Relaxed crystal structures

LuNiGe3 (Cmmm), relaxed in r2SCAN:
{"group": "Cmmm", "cell": {"a": 4.045, "b": 21.334, "c": 4.014}, "sites": [["Lu", "4i", 0, 0.1685, 0], ["Ni", "4j", 0, 0.3887, 0.5], ["Ge", "4i", 0, 0.4425, 0], ["Ge", "4j", 0, 0.0579, 0.5], ["Ge", "4j", 0, 0.2831, 0.5]]}

LuNiSi2P (Cmmm), no spin, relaxed in r2SCAN:
{"group": "Cmmm", "cell": {"a": 3.973, "b": 20.023, "c": 3.855}, "sites": [["Lu", "4i", 0, 0.1725, 0], ["Ni", "4j", 0, 0.3851, 0.5], ["Si", "4i", 0, 0.4416, 0], ["Si", "4j", 0, 0.0586, 0.5], ["P", "4j", 0, 0.2779, 0.5]]}

HfNiSi3 (Cmmm), relaxed in r2SCAN:
{"group": "Cmmm", "cell": {"a": 3.879, "b": 20.12, "c": 3.765}, "sites": [["Hf", "4i", 0, 0.1728, 0], ["Ni", "4j", 0, 0.3863, 0.5], ["Si", "4i", 0, 0.4422, 0], ["Si", "4j", 0, 0.0584, 0.5], ["Si", "4j", 0, 0.2797, 0.5]]}

NaNiP3 (Cmmm), no spin, relaxed in r2SCAN:
{"group": "Cmmm", "cell": {"a": 4.009, "b": 19.137, "c": 4.126}, "sites": [["Na", "4i", 0, 0.1713, 0], ["Ni", "4j", 0, 0.3965, 0.5], ["P", "4i", 0, 0.4436, 0], ["P", "4j", 0, 0.0565, 0.5], ["P", "4j", 0, 0.2789, 0.5]]}

LuNiSi2P (Cmmm), relaxed in r2SCAN:
{"group": "Cmmm", "cell": {"a": 3.973, "b": 20.023, "c": 3.855}, "sites": [["Lu", "4i", 0, 0.1725, 0], ["Ni", "4j", 0, 0.3851, 0.5], ["Si", "4i", 0, 0.4416, 0], ["Si", "4j", 0, 0.0586, 0.5], ["P", "4j", 0, 0.2779, 0.5]]}

LuNiGe2Si (Cmmm), relaxed in r2SCAN:
{"group": "Cmmm", "cell": {"a": 3.988, "b": 21.051, "c": 3.989}, "sites": [["Lu", "4i", 0, 0.1722, 0], ["Ni", "4j", 0, 0.3851, 0.5], ["Ge", "4i", 0, 0.4416, 0], ["Ge", "4j", 0, 0.0586, 0.5], ["Si", "4j", 0, 0.2809, 0.5]]}

ZrNiGeSi2 (Cmmm), relaxed in PBE:
{"group": "Cmmm", "cell": {"a": 3.99, "b": 20.592, "c": 3.852}, "sites": [["Zr", "4i", 0, 0.1675, 0], ["Ni", "4j", 0, 0.3907, 0.5], ["Si", "4i", 0, 0.4433, 0], ["Si", "4j", 0, 0.0575, 0.5], ["Ge", "4j", 0, 0.2822, 0.5]]}

LuNiGeSi2 (Cmmm), relaxed in r2SCAN:
{"group": "Cmmm", "cell": {"a": 3.918, "b": 21.102, "c": 3.908}, "sites": [["Lu", "4i", 0, 0.1651, 0], ["Ni", "4j", 0, 0.3921, 0.5], ["Si", "4i", 0, 0.4445, 0], ["Si", "4j", 0, 0.0557, 0.5], ["Ge", "4j", 0, 0.2845, 0.5]]}
